Relaxed structures from a DFT study of Al on Hf's site in a stack of monoclinic HfO2(010) between TiN(001) electrodes

They can include metastable forms and reference structures, such as a clean host or a free molecule. Learned potentials proposed many of the starting structures, and made any amorphous part.

A periodic cell (AlHf55N60O112Ti60), relaxed in r2SCAN:
288
Lattice="10.59 0 0 3.6134 10.0883 0 0.1023 0.1834 29.9502" pbc="T T T"
Ti 3.277 1.352 0.024
N 10.045 4.449 0.003
Ti 8.008 4.871 0.031
N 5.941 5.275 0.023
Ti 3.877 5.778 0.003
N 12.401 6.125 0.031
Ti 10.376 6.548 0.001
Ti 6.263 7.376 0.032
Ti 8.635 9.066 0.015
N 6.56 9.447 0.023
N 9.396 0.212 0.071
Ti 7.36 0.628 0.055
N 5.292 1.056 0.067
Ti 9.682 2.332 0.076
Ti 5.689 3.146 0.059
Ti 12.051 4.085 0.068
N 10.693 8.634 0.076
Ti 4.456 9.807 0.073
Ti 12.678 8.217 0.175
N 7.358 0.643 2.146
N 3.246 1.472 2.082
Ti 1.188 1.89 2.097
N 9.725 2.334 2.122
Ti 7.676 2.754 2.132
N 5.619 3.163 2.109
Ti 3.561 3.595 2.074
N 1.502 3.998 2.112
Ti 10.045 4.445 2.12
N 7.985 4.852 2.107
Ti 5.931 5.272 2.115
N 3.874 5.684 2.104
Ti 12.4 6.09 2.149
N 10.35 6.53 2.135
Ti 8.296 6.95 2.127
N 6.248 7.356 2.113
Ti 4.202 7.766 2.103
N 12.716 8.206 2.146
N 8.603 9.043 2.138
Ti 6.562 9.45 2.132
N 4.492 9.876 2.125
Ti 9.408 0.241 2.162
Ti 5.298 1.047 2.155
Ti 10.638 8.624 2.179
N 5.301 1.056 4.243
Ti 3.242 1.474 4.216
N 1.189 1.892 4.196
Ti 9.72 2.321 4.227
N 7.666 2.743 4.239
Ti 5.614 3.169 4.2
N 3.558 3.574 4.202
Ti 1.496 4.007 4.215
N 10.032 4.424 4.249
N 5.925 5.256 4.235
Ti 3.873 5.676 4.247
N 4.182 7.773 4.233
N 6.547 9.453 4.247
Ti 4.49 9.865 4.227
N 9.409 0.214 4.253
Ti 7.359 0.639 4.273
Ti 7.982 4.845 4.253
N 12.402 6.1 4.262
Ti 10.341 6.523 4.291
N 8.29 6.941 4.256
Ti 6.234 7.351 4.253
Ti 12.713 8.199 4.267
N 10.656 8.626 4.285
Ti 8.605 9.027 4.271
Ti 5.305 1.067 6.329
N 3.242 1.466 6.292
Ti 1.19 1.896 6.278
N 9.717 2.31 6.327
Ti 7.644 2.741 6.341
Ti 3.56 3.563 6.309
N 1.496 3.991 6.337
N 3.862 5.666 6.349
N 4.495 9.867 6.348
Ti 9.423 0.204 6.355
N 7.36 0.637 6.391
N 5.605 3.153 6.372
Ti 10.028 4.417 6.392
N 7.966 4.835 6.365
Ti 5.913 5.239 6.356
Ti 12.391 6.097 6.392
N 10.336 6.519 6.383
Ti 8.282 6.931 6.39
N 6.229 7.343 6.383
Ti 4.182 7.76 6.359
N 12.715 8.198 6.367
Ti 10.646 8.622 6.414
N 8.599 9.04 6.383
Ti 6.548 9.442 6.365
Ti 3.235 1.504 8.33
N 1.189 1.888 8.329
Ti 9.761 2.23 8.379
N 7.643 2.734 8.446
N 3.528 3.546 8.396
Ti 1.514 3.91 8.391
Ti 7.898 4.778 8.43
Ti 3.887 5.609 8.397
Ti 10.291 6.529 8.425
Ti 12.795 8.254 8.416
Ti 8.557 9.076 8.411
Ti 4.53 9.879 8.427
N 9.453 0.197 8.525
Ti 7.336 0.739 8.463
N 5.3 1.054 8.462
N 5.892 5.231 8.548
Ti 6.192 7.318 8.478
N 4.176 7.754 8.453
Ti 5.574 3.124 8.586
N 10.021 4.391 8.553
N 12.391 6.116 8.576
N 8.285 6.933 8.568
N 10.629 8.642 8.614
N 6.557 9.433 8.62
O 3.028 1.505 10.264
O 9.873 2.209 10.438
O 7.666 0.563 10.547
O 8.006 4.883 10.519
O 3.705 5.309 10.533
O 4.574 9.901 10.538
O 5.314 3.322 10.591
O 12.027 4.116 10.574
O 10.336 6.507 10.631
O 6.277 7.188 10.614
O 12.619 8.259 10.578
Hf 9.947 4.121 10.721
Hf 12.531 6.195 10.751
O 8.519 8.868 10.755
Hf 10.602 8.874 10.812
Hf 6.531 9.726 10.976
Hf 9.701 0.289 11.137
Hf 8.195 6.796 11.201
Hf 5.579 5.24 11.339
Hf 3.384 3.007 11.434
O 3.611 1.13 12.518
O 7.046 5.706 12.705
O 4.27 6.386 12.7
O 9.737 4.278 12.809
O 12.197 6.18 12.847
O 11.281 9.095 12.81
O 9.577 1.498 12.859
O 6.34 8.847 12.874
O 3.414 9.166 12.875
O 2.075 3.429 13.031
O 4.708 3.881 12.957
O 9.176 7.063 12.983
Hf 4.724 7.99 13.808
Hf 10.847 2.937 13.909
Hf 10.953 7.375 13.924
Hf 3.049 5.162 14.073
Hf 8.348 5.325 14.193
Hf 3.715 0.111 14.264
Hf 12.781 10.147 14.255
Al 5.412 3.025 14.359
O 5.453 1.301 14.68
O 10.789 1.219 15.023
O 6.812 3.885 15.076
O 4.45 6.312 15.152
O 9.834 6.287 15.237
O 4.195 3.777 15.448
O 9.489 3.778 15.353
O 1.52 3.897 15.393
O 12.43 6.432 15.408
O 3.379 8.841 15.422
O 11.34 8.843 15.364
O 5.957 8.882 15.366
O 8.582 9 15.363
O 2.84 1.273 15.643
O 8.096 1.253 15.574
O 7.251 6.341 15.617
Hf 6.408 0.165 16.26
Hf 5.616 5.27 16.401
Hf 1.161 0.14 16.455
Hf 10.913 5.158 16.496
Hf 8.191 2.899 16.786
Hf 7.401 8.008 16.818
Hf 2.89 2.952 16.876
Hf 12.684 7.977 16.88
O 6.403 1.9 17.383
O 1.191 1.88 17.552
O 5.718 6.92 17.584
O 11.055 6.875 17.618
O 4.355 4.33 17.916
O 7.01 4.303 17.88
O 9.634 4.289 17.893
O 3.502 9.356 17.921
O 8.83 9.367 17.868
O 11.446 9.374 17.93
O 1.706 4.33 17.991
O 6.171 9.384 17.953
O 3.83 1.873 18.319
O 9.081 1.858 18.278
O 3.06 6.863 18.262
O 8.347 6.894 18.257
Hf 5.574 2.93 18.965
Hf 10.841 2.927 19.02
Hf 4.735 7.962 19.014
Hf 10.023 7.976 18.977
Hf 3.83 0.14 19.422
Hf 9.078 0.141 19.429
Hf 8.266 5.17 19.415
Hf 3 5.177 19.46
O 5.572 1.202 20.088
O 10.806 1.197 20.086
O 4.689 6.249 20.136
O 9.97 6.24 20.122
O 6.85 3.79 20.428
O 1.551 3.786 20.469
O 9.476 3.774 20.541
O 3.333 8.841 20.541
O 8.646 8.845 20.548
O 11.281 8.843 20.472
O 5.989 8.852 20.456
O 4.212 3.788 20.571
O 7.31 6.247 20.849
O 2.906 1.186 20.902
O 8.182 1.189 20.943
O 12.643 6.255 20.904
Hf 1.144 0.183 21.573
Hf 6.447 0.153 21.602
Hf 5.641 5.165 21.588
Hf 10.914 5.18 21.564
Hf 2.923 2.882 22.04
Hf 7.338 7.946 21.984
Hf 12.654 7.976 22.014
Hf 8.25 2.885 22.093
O 1.177 1.894 22.676
O 5.617 6.903 22.708
O 10.962 6.864 22.742
O 6.48 1.827 22.808
O 9.633 4.368 23.019
O 3.472 9.425 23.04
O 1.771 4.291 23.093
O 4.345 4.307 23.107
O 6.969 4.274 23.082
O 11.429 9.339 23.105
O 6.144 9.366 23.063
O 8.752 9.37 23.09
O 8.28 6.875 23.41
O 9.284 1.856 23.53
O 3.752 1.854 23.604
O 2.982 6.98 23.558
Hf 4.727 8.127 24.147
Hf 10.901 3.07 24.2
Hf 9.957 7.923 24.159
Hf 5.48 2.914 24.262
Hf 3.022 5.237 24.543
Hf 8.184 5.17 24.587
Hf 7.357 10.091 24.627
Hf 12.633 10.133 24.645
O 5.214 1.261 25.526
O 11.879 4.814 25.463
O 4.726 6.573 25.522
O 0.892 1.845 25.632
O 9.38 3.793 25.617
O 6.806 3.925 25.592
O 9.627 6.364 25.574
O 8.566 8.727 25.591
O 11.163 8.897 25.558
O 5.875 9.075 25.609
O 4.151 3.977 25.72
O 3.307 8.878 25.674
O 7.98 1.361 25.762
Hf 10.006 10.149 26.625
Hf 6.022 5.425 26.907
Hf 10.529 4.861 27.037
Hf 7.907 2.863 27.216
Hf 8.487 7.267 27.229
Hf 4.558 8.121 27.209
Hf 1.146 1.813 27.624
O 8.114 5.06 27.73
O 3.172 1.804 27.791
Hf 3.71 3.732 27.77
O 4.111 5.914 27.846
O 6.425 7.353 27.75
O 9.866 2.794 27.883
O 5.828 3.504 27.883
O 1.631 4.021 27.883
O 10.371 6.641 27.935
O 4.484 9.973 27.938
O 8.905 9.149 27.985
O 7.333 1.073 28.059
N 4.265 7.972 29.771
N 1.271 2.042 29.891
N 7.791 2.956 29.905
N 3.673 3.769 29.887
N 8.402 7.135 29.883

A periodic cell (AlHf55N60O112Ti60), relaxed in r2SCAN:
288
Lattice="10.59 0 0 3.6134 10.0883 0 0.1023 0.1834 29.9502" pbc="T T T"
Ti 3.242 1.345 0.036
N 10.012 4.437 0.015
Ti 7.974 4.859 0.038
N 5.908 5.264 0.033
Ti 3.845 5.766 0.008
N 12.367 6.113 0.037
Ti 10.342 6.535 0.008
Ti 6.23 7.367 0.037
Ti 8.6 9.057 0.017
N 6.526 9.437 0.029
N 9.362 0.201 0.076
Ti 7.325 0.621 0.064
N 5.258 1.047 0.074
Ti 9.65 2.322 0.083
Ti 5.656 3.134 0.066
Ti 12.02 4.072 0.077
N 10.658 8.622 0.085
Ti 4.421 9.797 0.079
Ti 12.643 8.204 0.18
N 3.208 1.46 2.1
Ti 1.152 1.878 2.107
N 9.687 2.321 2.129
Ti 7.637 2.744 2.139
N 5.581 3.151 2.12
Ti 3.525 3.582 2.082
N 1.466 3.985 2.123
Ti 10.008 4.432 2.131
N 7.947 4.84 2.114
Ti 5.893 5.261 2.122
N 3.837 5.671 2.112
N 10.312 6.518 2.14
Ti 8.257 6.939 2.133
N 6.21 7.345 2.119
Ti 4.165 7.754 2.109
N 12.678 8.193 2.149
N 8.564 9.033 2.141
Ti 6.524 9.439 2.138
N 4.453 9.864 2.13
Ti 9.369 0.229 2.168
N 7.318 0.632 2.152
Ti 5.257 1.035 2.165
Ti 12.362 6.075 2.155
Ti 10.598 8.611 2.187
Ti 3.2 1.462 4.229
N 1.146 1.879 4.214
Ti 9.677 2.308 4.235
N 7.622 2.729 4.246
Ti 5.568 3.155 4.216
N 3.515 3.559 4.226
Ti 1.458 3.989 4.227
N 5.881 5.241 4.241
N 4.137 7.759 4.236
Ti 4.446 9.853 4.233
N 9.363 0.201 4.252
Ti 7.312 0.629 4.272
N 5.255 1.043 4.258
N 9.991 4.408 4.256
Ti 7.937 4.829 4.256
Ti 3.83 5.657 4.256
N 12.36 6.083 4.267
Ti 10.3 6.506 4.296
N 8.248 6.928 4.259
Ti 6.188 7.34 4.26
Ti 12.67 8.181 4.269
N 10.611 8.613 4.285
Ti 8.559 9.018 4.278
N 6.502 9.443 4.255
Ti 9.364 0.193 6.343
Ti 5.249 1.054 6.348
N 3.194 1.451 6.348
Ti 1.15 1.882 6.305
N 9.668 2.294 6.334
Ti 7.595 2.724 6.349
Ti 3.51 3.533 6.349
N 4.44 9.854 6.339
N 7.305 0.622 6.397
N 5.556 3.138 6.391
N 1.451 3.971 6.358
Ti 9.98 4.394 6.389
N 7.92 4.819 6.367
Ti 5.866 5.225 6.363
N 3.815 5.645 6.359
Ti 12.345 6.073 6.396
N 10.292 6.502 6.377
Ti 8.241 6.917 6.39
N 6.18 7.329 6.367
Ti 4.127 7.745 6.362
N 12.661 8.181 6.367
Ti 10.592 8.611 6.403
N 8.55 9.028 6.383
Ti 6.498 9.436 6.384
Ti 3.182 1.491 8.423
N 1.142 1.865 8.381
Ti 9.691 2.205 8.385
N 7.596 2.719 8.45
Ti 1.461 3.881 8.427
Ti 7.845 4.769 8.43
Ti 3.845 5.589 8.406
Ti 10.252 6.515 8.411
Ti 6.141 7.292 8.425
N 4.117 7.734 8.445
Ti 12.712 8.245 8.419
Ti 8.544 9.071 8.427
Ti 4.413 9.884 8.401
N 9.366 0.186 8.494
Ti 7.292 0.701 8.489
N 5.247 1.044 8.475
N 3.482 3.52 8.47
N 9.961 4.367 8.545
Ti 5.542 3.115 8.597
N 5.849 5.229 8.551
N 12.351 6.088 8.553
N 8.237 6.915 8.573
N 10.578 8.615 8.628
N 6.479 9.425 8.563
O 9.773 2.184 10.439
O 3.115 1.361 10.548
O 7.918 4.907 10.534
O 4.41 9.87 10.47
O 7.572 0.557 10.557
O 5.375 3.375 10.623
O 11.94 4.117 10.559
O 3.7 5.304 10.592
O 10.303 6.41 10.551
O 6.276 7.277 10.605
O 12.526 8.235 10.57
O 8.471 8.915 10.569
Hf 9.872 4.101 10.718
Hf 12.483 6.154 10.709
Hf 6.339 9.488 10.739
Hf 10.548 8.857 10.95
Hf 8.266 6.865 11.106
Hf 9.58 0.293 11.232
Hf 5.622 5.329 11.346
Hf 3.513 3.036 11.484
O 4.382 6.596 12.644
O 9.528 7.703 12.567
O 7.225 5.96 12.71
O 9.707 4.334 12.798
O 12.274 6.302 12.813
O 6.417 9.205 12.821
O 11.581 9.323 12.798
O 9.595 1.599 12.899
O 4.793 4.194 12.945
O 3.558 9.305 12.893
O 4.199 1.776 13.022
O 2.122 3.553 13.007
Hf 4.84 8.135 13.798
Hf 10.908 2.994 13.896
Hf 11.03 7.487 13.882
Hf 3.164 5.294 13.985
Al 5.239 2.891 14.184
Hf 8.245 5.129 14.227
Hf 9.25 0.136 14.292
Hf 3.882 0.188 14.319
O 5.597 1.296 14.945
O 9.862 6.223 14.94
O 10.932 1.261 14.989
O 6.746 3.837 14.964
O 4.54 6.374 15.103
O 9.486 3.745 15.363
O 4.166 3.804 15.367
O 1.5 3.891 15.416
O 12.474 6.449 15.404
O 3.461 8.872 15.426
O 6.068 8.904 15.355
O 11.411 8.87 15.352
O 8.66 8.966 15.392
O 8.219 1.235 15.687
O 2.928 1.274 15.696
O 7.338 6.263 15.668
Hf 5.62 5.235 16.349
Hf 6.492 0.144 16.351
Hf 10.898 5.198 16.423
Hf 1.235 0.161 16.461
Hf 7.436 7.991 16.816
Hf 8.231 2.883 16.853
Hf 2.907 2.998 16.854
Hf 12.735 7.982 16.862
O 6.503 1.866 17.505
O 5.716 6.917 17.538
O 11.016 6.92 17.522
O 1.23 1.892 17.558
O 4.363 4.333 17.875
O 7.012 4.312 17.872
O 9.653 4.309 17.875
O 3.553 9.367 17.92
O 8.862 9.362 17.902
O 1.701 4.374 17.977
O 6.214 9.372 17.951
O 11.507 9.354 17.959
O 3.851 1.891 18.322
O 9.14 1.872 18.32
O 3.054 6.879 18.277
O 8.356 6.898 18.282
Hf 5.583 2.935 18.972
Hf 10.876 2.947 19.011
Hf 4.771 7.956 18.994
Hf 10.052 7.969 18.989
Hf 9.125 0.138 19.448
Hf 3.854 0.152 19.423
Hf 8.281 5.169 19.412
Hf 3.009 5.184 19.454
O 5.574 1.214 20.119
O 10.844 1.208 20.093
O 4.719 6.24 20.111
O 10.009 6.23 20.104
O 6.868 3.79 20.433
O 6.011 8.852 20.45
O 1.575 3.79 20.469
O 9.497 3.779 20.541
O 3.36 8.839 20.547
O 11.303 8.839 20.485
O 4.223 3.799 20.572
O 8.67 8.843 20.557
O 2.924 1.184 20.913
O 8.202 1.185 20.949
O 7.335 6.242 20.858
O 12.667 6.252 20.912
Hf 1.164 0.181 21.574
Hf 6.463 0.151 21.607
Hf 5.652 5.167 21.588
Hf 10.931 5.176 21.57
Hf 2.934 2.882 22.041
Hf 7.353 7.947 21.981
Hf 12.668 7.977 22.017
Hf 8.261 2.887 22.09
O 1.189 1.894 22.683
O 5.62 6.904 22.701
O 10.968 6.864 22.74
O 6.493 1.824 22.817
O 9.641 4.366 23.02
O 3.482 9.424 23.044
O 1.777 4.29 23.094
O 4.353 4.304 23.111
O 6.975 4.272 23.083
O 11.44 9.335 23.115
O 6.155 9.36 23.066
O 8.763 9.368 23.098
O 8.284 6.873 23.415
O 9.288 1.855 23.534
O 3.757 1.851 23.61
O 2.986 6.976 23.563
Hf 4.732 8.122 24.145
Hf 10.902 3.065 24.2
Hf 9.962 7.918 24.162
Hf 5.485 2.905 24.261
Hf 3.024 5.233 24.546
Hf 8.178 5.167 24.589
Hf 7.359 10.085 24.63
Hf 12.636 10.133 24.651
O 5.213 1.255 25.533
O 11.878 4.807 25.467
O 4.72 6.566 25.524
O 0.867 1.833 25.64
O 9.372 3.79 25.618
O 6.797 3.92 25.596
O 9.622 6.358 25.579
O 8.565 8.719 25.594
O 11.163 8.891 25.566
O 5.872 9.071 25.612
O 4.146 3.973 25.728
O 3.304 8.868 25.674
O 7.974 1.354 25.77
Hf 9.998 10.137 26.63
Hf 6.003 5.415 26.907
Hf 10.516 4.856 27.033
Hf 7.888 2.856 27.219
Hf 8.467 7.259 27.23
Hf 4.543 8.115 27.206
Hf 1.121 1.805 27.629
O 8.089 5.052 27.735
O 3.145 1.796 27.8
Hf 3.688 3.722 27.772
O 4.088 5.905 27.85
O 6.405 7.343 27.755
O 9.842 2.788 27.889
O 5.804 3.497 27.891
O 1.607 4.011 27.891
O 10.345 6.63 27.943
O 4.458 9.964 27.944
O 8.883 9.141 27.989
O 7.309 1.069 28.066
N 4.231 7.961 29.78
N 1.237 2.031 29.899
N 7.758 2.946 29.915
N 3.641 3.759 29.894
N 8.369 7.125 29.891

A periodic cell (AlHf55N60O112Ti60), relaxed in r2SCAN:
288
Lattice="10.59 0 0 3.6134 10.0883 0 0.1023 0.1834 29.9502" pbc="T T T"
Ti 3.264 1.348 0.03
N 10.035 4.441 0.004
Ti 7.997 4.863 0.032
N 5.93 5.267 0.025
Ti 3.867 5.769 0.004
N 12.39 6.117 0.03
Ti 10.366 6.54 0.001
Ti 6.25 7.371 0.029
Ti 8.623 9.06 0.014
N 6.549 9.44 0.022
N 9.385 0.205 0.07
Ti 7.348 0.623 0.057
N 5.281 1.05 0.069
Ti 9.672 2.324 0.077
Ti 5.678 3.137 0.061
Ti 12.041 4.076 0.071
N 10.682 8.626 0.078
Ti 4.445 9.801 0.073
Ti 12.667 8.209 0.173
N 7.345 0.636 2.146
N 3.235 1.464 2.093
Ti 1.179 1.882 2.1
N 9.714 2.325 2.123
Ti 7.664 2.747 2.132
N 5.607 3.155 2.112
Ti 3.55 3.586 2.075
N 1.492 3.989 2.117
Ti 10.035 4.436 2.122
N 7.974 4.844 2.106
Ti 5.92 5.264 2.115
N 3.863 5.675 2.105
Ti 12.389 6.08 2.148
N 10.339 6.522 2.132
Ti 8.284 6.943 2.126
N 6.237 7.349 2.111
Ti 4.191 7.758 2.101
N 12.704 8.197 2.143
N 8.591 9.036 2.135
Ti 6.551 9.443 2.132
N 4.48 9.868 2.124
Ti 9.396 0.233 2.161
Ti 5.285 1.039 2.159
Ti 10.626 8.615 2.18
N 9.395 0.205 4.246
Ti 3.231 1.467 4.222
N 1.178 1.883 4.208
Ti 9.71 2.312 4.228
N 7.654 2.733 4.241
Ti 5.6 3.159 4.204
N 3.547 3.562 4.219
Ti 1.49 3.992 4.222
N 10.023 4.412 4.249
Ti 7.969 4.832 4.248
N 5.913 5.244 4.234
Ti 3.861 5.661 4.249
N 4.169 7.763 4.228
N 6.534 9.447 4.247
Ti 4.477 9.859 4.226
Ti 7.344 0.634 4.269
N 5.287 1.048 4.253
N 12.392 6.087 4.26
Ti 10.332 6.509 4.288
N 8.28 6.931 4.25
Ti 6.221 7.343 4.253
Ti 12.702 8.187 4.263
N 10.643 8.618 4.279
Ti 8.591 9.022 4.271
Ti 9.4 0.2 6.34
Ti 5.285 1.063 6.342
N 3.23 1.456 6.341
Ti 1.187 1.887 6.299
N 9.704 2.298 6.33
Ti 7.628 2.729 6.344
Ti 3.55 3.536 6.343
N 1.49 3.975 6.349
N 4.476 9.859 6.332
N 7.34 0.627 6.392
N 5.592 3.142 6.387
Ti 10.018 4.396 6.384
N 7.957 4.822 6.36
Ti 5.903 5.225 6.354
N 3.852 5.649 6.35
Ti 12.383 6.077 6.387
N 10.329 6.506 6.368
Ti 8.279 6.919 6.379
N 6.218 7.332 6.355
Ti 4.165 7.748 6.353
N 12.697 8.187 6.359
Ti 10.628 8.616 6.397
N 8.586 9.034 6.375
Ti 6.535 9.442 6.373
Ti 3.222 1.491 8.42
N 1.181 1.87 8.374
Ti 9.735 2.209 8.381
N 7.633 2.723 8.449
Ti 1.505 3.888 8.414
Ti 7.889 4.767 8.424
Ti 3.885 5.599 8.398
Ti 10.3 6.519 8.399
Ti 6.185 7.3 8.412
N 4.159 7.739 8.436
Ti 12.752 8.252 8.408
Ti 8.582 9.076 8.418
Ti 4.454 9.886 8.396
N 9.405 0.192 8.492
Ti 7.329 0.708 8.483
N 5.286 1.051 8.47
N 3.524 3.523 8.466
N 10.011 4.369 8.54
N 5.892 5.23 8.543
N 12.393 6.097 8.55
Ti 5.576 3.122 8.636
N 8.288 6.917 8.554
N 10.618 8.62 8.622
N 6.519 9.431 8.551
O 9.833 2.187 10.445
O 3.152 1.368 10.534
O 7.994 4.898 10.505
O 10.363 6.409 10.543
O 6.365 7.288 10.538
O 4.448 9.87 10.466
O 7.608 0.561 10.559
O 5.374 3.384 10.641
O 12.013 4.117 10.565
O 3.719 5.312 10.551
O 12.566 8.251 10.575
O 8.513 8.925 10.559
Hf 9.93 4.107 10.709
Hf 12.53 6.183 10.705
Hf 6.378 9.493 10.743
Hf 10.573 8.864 10.939
Hf 8.31 6.852 11.068
Hf 9.616 0.293 11.22
Hf 5.622 5.388 11.346
Hf 3.474 3.089 11.441
O 4.608 6.783 12.419
O 9.546 7.68 12.55
O 7.264 5.943 12.669
O 9.698 4.338 12.794
O 12.331 6.278 12.838
O 6.417 9.234 12.813
O 11.57 9.293 12.806
O 9.539 1.6 12.904
O 4.633 4.27 12.944
O 3.543 9.347 12.902
O 4.18 1.81 13.006
O 2.022 3.457 13.007
Hf 4.81 8.119 13.766
Hf 10.823 2.954 13.884
Hf 11.025 7.472 13.873
Al 5.198 2.913 14.142
Hf 2.933 5.103 14.148
Hf 8.22 5.132 14.21
Hf 9.201 0.12 14.295
Hf 3.841 0.218 14.304
O 5.558 1.313 14.934
O 6.692 3.856 14.898
O 9.827 6.231 14.941
O 10.864 1.257 15.019
O 4.45 6.302 14.987
O 6.021 8.906 15.344
O 4.133 3.746 15.396
O 9.458 3.747 15.375
O 1.503 3.952 15.373
O 12.408 6.447 15.445
O 3.396 8.857 15.437
O 11.354 8.864 15.351
O 8.605 8.984 15.384
O 7.283 6.27 15.64
O 8.169 1.238 15.68
O 2.869 1.276 15.692
Hf 6.439 0.154 16.335
Hf 5.564 5.25 16.301
Hf 10.845 5.213 16.439
Hf 1.186 0.144 16.452
Hf 7.388 7.999 16.795
Hf 8.194 2.876 16.859
Hf 2.878 2.962 16.89
Hf 12.681 8.001 16.877
O 6.462 1.868 17.503
O 5.637 6.931 17.482
O 10.955 6.924 17.531
O 1.187 1.889 17.558
O 6.972 4.318 17.849
O 4.324 4.336 17.871
O 9.612 4.312 17.885
O 3.51 9.37 17.927
O 6.174 9.369 17.95
O 8.818 9.366 17.895
O 1.66 4.368 17.965
O 11.461 9.363 17.963
O 3.821 1.884 18.329
O 9.102 1.873 18.322
O 3.003 6.885 18.281
O 8.294 6.906 18.279
Hf 5.554 2.946 18.969
Hf 10.838 2.947 19.017
Hf 4.734 7.956 18.988
Hf 10.003 7.98 18.994
Hf 3.823 0.14 19.426
Hf 2.977 5.184 19.446
Hf 8.243 5.175 19.404
Hf 9.09 0.137 19.452
O 5.545 1.216 20.116
O 10.81 1.209 20.096
O 4.697 6.236 20.094
O 9.971 6.234 20.1
O 6.839 3.796 20.42
O 5.981 8.85 20.445
O 1.546 3.793 20.461
O 9.466 3.783 20.541
O 3.331 8.837 20.544
O 11.271 8.843 20.485
O 4.194 3.801 20.567
O 8.638 8.845 20.557
O 2.896 1.185 20.907
O 8.175 1.19 20.95
O 7.308 6.245 20.861
O 12.643 6.253 20.91
Hf 1.139 0.183 21.572
Hf 6.436 0.161 21.607
Hf 5.627 5.17 21.584
Hf 10.904 5.181 21.564
Hf 2.914 2.883 22.039
Hf 7.326 7.947 21.985
Hf 12.644 7.977 22.017
Hf 8.243 2.89 22.094
O 1.171 1.896 22.68
O 5.591 6.909 22.693
O 10.943 6.869 22.734
O 6.476 1.831 22.816
O 9.626 4.371 23.02
O 3.46 9.427 23.041
O 1.76 4.294 23.088
O 4.335 4.308 23.106
O 6.958 4.28 23.077
O 11.419 9.339 23.112
O 6.134 9.365 23.065
O 8.741 9.373 23.095
O 8.262 6.88 23.417
O 9.275 1.86 23.531
O 3.744 1.855 23.603
O 2.963 6.983 23.566
Hf 4.713 8.129 24.147
Hf 10.893 3.07 24.2
Hf 9.945 7.925 24.161
Hf 5.47 2.915 24.263
Hf 3.013 5.236 24.544
Hf 8.173 5.17 24.587
Hf 7.347 10.091 24.628
Hf 12.622 10.134 24.646
O 5.203 1.261 25.527
O 11.87 4.81 25.462
O 4.715 6.571 25.519
O 0.879 1.842 25.633
O 9.371 3.793 25.617
O 6.796 3.923 25.591
O 9.618 6.363 25.573
O 8.555 8.726 25.593
O 11.152 8.896 25.562
O 5.863 9.071 25.61
O 4.141 3.975 25.72
O 3.296 8.877 25.674
O 7.968 1.361 25.762
Hf 9.994 10.148 26.627
Hf 6.012 5.421 26.907
Hf 10.52 4.857 27.036
Hf 7.897 2.859 27.217
Hf 8.477 7.263 27.23
Hf 4.549 8.12 27.206
Hf 1.136 1.81 27.623
O 8.102 5.056 27.73
O 6.415 7.349 27.75
O 3.161 1.797 27.792
Hf 3.7 3.725 27.771
O 4.101 5.907 27.846
O 9.855 2.789 27.883
O 5.818 3.499 27.883
O 1.621 4.014 27.883
O 10.36 6.635 27.934
O 4.474 9.969 27.938
O 8.895 9.144 27.986
O 7.323 1.069 28.06
N 4.253 7.965 29.771
N 1.259 2.036 29.893
N 7.78 2.949 29.905
N 3.662 3.762 29.889
N 8.391 7.129 29.882
